Relaxed crystal structures

Rb2U3O8(TeO3)2 (P-1), relaxed in r2SCAN:
{"group": "P-1", "cell": {"a": 7.016, "b": 7.211, "c": 8.219, "alpha": 106.64, "beta": 101.5, "gamma": 98.88}, "sites": [["Rb", "2i", 0.2971, 0.6139, 0.1681], ["U", "1a", 0, 0, 0], ["U", "2i", 0.3971, 0.8287, 0.765], ["Te", "2i", 0.1594, 0.3197, 0.4814], ["O", "2i", 0.0354, 0.7928, 0.7356], ["O", "2i", 0.0374, 0.2162, 0.9277], ["O", "2i", 0.1948, 0.5859, 0.4888], ["O", "2i", 0.3193, 0.9903, 0.0261], ["O", "2i", 0.3613, 0.2605, 0.3714], ["O", "2i", 0.3821, 0.0316, 0.6783], ["O", "2i", 0.395, 0.6108, 0.8372]]}
